Relaxed structures: F-43m ZnSe(110) on I4/mmm Sm2O2Te(103)

3 cells of ZnSe(110) on 2 of Sm2O2Te(103), with [1-10] along [010]; the film is strained by +3.0% and +0.0% in the plane and −1.2% along its normal. The learned potential PET-MAD placed the film on the substrate, for up to three pairs of terminations. DFT then relaxed up to 6 Å on each side of the interface, with the rest of the substrate held and the rest of the film rigid, and the same atoms of each slab alone.

The interface (28 O, 30 Se, 28 Sm, 14 Te and 30 Zn atoms), relaxed in r2SCAN+rVV10:
130
Lattice="3.9914 0 0 0 17.437 0 0 0 51.2" pbc="T T F"
O 1.997 3.947 6.572
O 0.002 12.665 6.572
Te 1.985 7.798 7.177
Te 3.98 16.517 7.177
Sm 1.995 1.825 7.294
Sm 3.99 4.696 7.268
Sm 3.99 10.543 7.294
Sm 1.994 13.415 7.268
O 0 2.618 7.936
O 1.996 11.336 7.936
O 1.996 1.351 9.404
O 0 10.069 9.404
Sm 3.989 7.877 9.925
Sm 1.993 16.595 9.925
Te 2.002 5.001 9.97
Te 0.006 13.719 9.97
Sm 3.99 2.073 10.128
Sm 1.994 10.791 10.128
O 1.996 8.667 10.719
O 0 17.386 10.719
O 0 7.29 12.071
O 1.996 16.008 12.071
Sm 0 5.093 12.741
Sm 1.996 13.812 12.741
Te 1.996 2.245 12.796
Te 0 10.964 12.796
Sm 1.996 8.116 12.851
Sm 0 16.834 12.851
O 1.996 5.919 13.521
O 0 14.638 13.521
O 0 4.549 14.972
O 1.996 13.267 14.972
Sm 0 2.352 15.642
Sm 1.996 11.071 15.642
Te 0 8.223 15.697
Te 1.996 16.941 15.697
Sm 1.996 5.375 15.753
Sm 0 14.094 15.753
O 1.996 3.178 16.423
O 0 11.897 16.423
O 0 1.808 17.874
O 1.996 10.526 17.874
Sm 1.996 8.33 18.544
Sm 0 17.048 18.544
Te 0 5.482 18.599
Te 1.996 14.2 18.599
Sm 1.996 2.634 18.654
Sm 0 11.353 18.654
O 1.996 0.437 19.324
O 0 9.156 19.324
O 1.999 7.757 20.773
O 0.002 16.536 20.776
Sm 0.017 14.303 21.338
Te 1.944 11.454 21.391
Sm 1.97 5.597 21.523
Sm 0.01 8.625 21.531
Sm 2.001 17.305 21.594
Te 3.986 2.724 21.684
O 2.006 15.109 22.113
O 3.97 6.428 22.268
O 0.061 13.691 23.524
O 1.914 5.154 23.814
Sm 0.131 11.543 24.227
Te 2.274 8.874 24.252
Sm 2.05 14.43 24.328
Sm 1.838 2.951 24.515
Sm 3.931 6.038 24.519
Te 3.601 17.341 24.629
O 2.124 12.249 24.908
O 3.817 3.869 25.302
Zn 2.765 9.008 27.003
Zn 3.187 15.906 27.012
Se 0.774 7.604 27.126
Se 1.121 14.399 27.108
Se 1.602 2.108 27.274
Zn 3.622 3.465 27.296
Se 3.082 10.926 28.643
Zn 1.135 12.487 28.715
Se 3.131 5.071 29.084
Zn 1.1 6.48 29.223
Se 3.249 16.869 29.215
Zn 1.263 0.774 29.256
Zn 3.158 9.595 30.84
Se 1.171 13.749 30.9
Zn 3.121 3.652 31.028
Se 1.168 8.126 30.998
Zn 3.177 15.197 31.003
Se 1.131 2.291 31.106
Zn 1.157 0.756 32.946
Se 3.152 5.129 32.946
Zn 1.157 6.568 32.946
Se 3.152 10.941 32.946
Zn 1.157 12.38 32.946
Se 3.152 16.753 32.946
Se 1.156 2.223 34.918
Zn 3.152 3.662 34.918
Se 1.156 8.035 34.918
Zn 3.152 9.474 34.918
Se 1.156 13.847 34.918
Zn 3.152 15.287 34.918
Zn 1.157 0.756 36.89
Se 3.152 5.129 36.89
Zn 1.157 6.568 36.89
Se 3.152 10.941 36.89
Zn 1.157 12.38 36.89
Se 3.152 16.753 36.89
Se 1.156 2.223 38.862
Zn 3.152 3.662 38.862
Se 1.156 8.035 38.862
Zn 3.152 9.474 38.862
Se 1.156 13.847 38.862
Zn 3.152 15.287 38.862
Zn 1.159 0.749 40.807
Se 3.153 5.111 40.846
Zn 1.159 6.561 40.807
Se 3.153 10.923 40.846
Zn 1.159 12.374 40.807
Se 3.153 16.736 40.846
Se 1.157 2.223 42.789
Se 1.157 8.035 42.789
Se 1.157 13.847 42.789
Zn 3.155 3.67 42.873
Zn 3.155 9.482 42.873
Zn 3.155 15.294 42.873
Zn 1.154 0.343 44.275
Zn 1.154 6.155 44.275
Zn 1.154 11.967 44.275
Se 3.151 5.016 44.9
Se 3.151 10.828 44.9
Se 3.151 16.641 44.9

The strained slab of F-43m ZnSe(110) alone (30 Se and 30 Zn atoms), relaxed in r2SCAN+rVV10:
60
Lattice="3.9914 0 0 0 17.437 0 0 0 32" pbc="T T F"
Se 1.175 2.134 7.003
Se 1.176 7.945 7.003
Se 1.176 13.759 7.005
Zn 3.17 3.272 7.63
Zn 3.17 9.083 7.629
Zn 3.17 14.897 7.629
Zn 1.18 0.788 9.031
Zn 1.179 6.598 9.031
Zn 1.18 12.411 9.031
Se 3.173 5.152 9.117
Se 3.173 10.963 9.116
Se 3.173 16.779 9.116
Se 1.178 2.228 11.06
Zn 3.175 3.678 11.098
Se 1.179 8.04 11.058
Zn 3.176 9.49 11.098
Se 1.178 13.852 11.059
Zn 3.175 15.303 11.097
Zn 1.177 0.782 13.043
Se 3.173 5.155 13.043
Zn 1.177 6.594 13.043
Se 3.173 10.967 13.043
Zn 1.177 12.406 13.043
Se 3.173 16.779 13.043
Se 1.177 2.248 15.015
Zn 3.173 3.688 15.015
Se 1.177 8.061 15.015
Zn 3.173 9.5 15.015
Se 1.177 13.873 15.015
Zn 3.173 15.312 15.015
Zn 1.177 0.782 16.987
Se 3.173 5.155 16.987
Zn 1.177 6.594 16.987
Se 3.173 10.967 16.987
Zn 1.177 12.406 16.987
Se 3.173 16.779 16.987
Se 1.177 2.248 18.959
Zn 3.173 3.688 18.959
Se 1.177 8.061 18.959
Zn 3.173 9.5 18.959
Se 1.177 13.873 18.959
Zn 3.173 15.312 18.959
Zn 1.18 0.775 20.904
Se 3.174 5.137 20.943
Zn 1.18 6.587 20.904
Se 3.174 10.949 20.943
Zn 1.18 12.399 20.904
Se 3.174 16.762 20.943
Se 1.178 2.249 22.886
Se 1.178 8.061 22.886
Se 1.178 13.873 22.886
Zn 3.176 3.695 22.97
Zn 3.176 9.508 22.97
Zn 3.176 15.32 22.97
Zn 1.175 0.368 24.372
Zn 1.175 6.181 24.372
Zn 1.175 11.993 24.372
Se 3.172 5.042 24.997
Se 3.172 10.854 24.997
Se 3.172 16.666 24.997
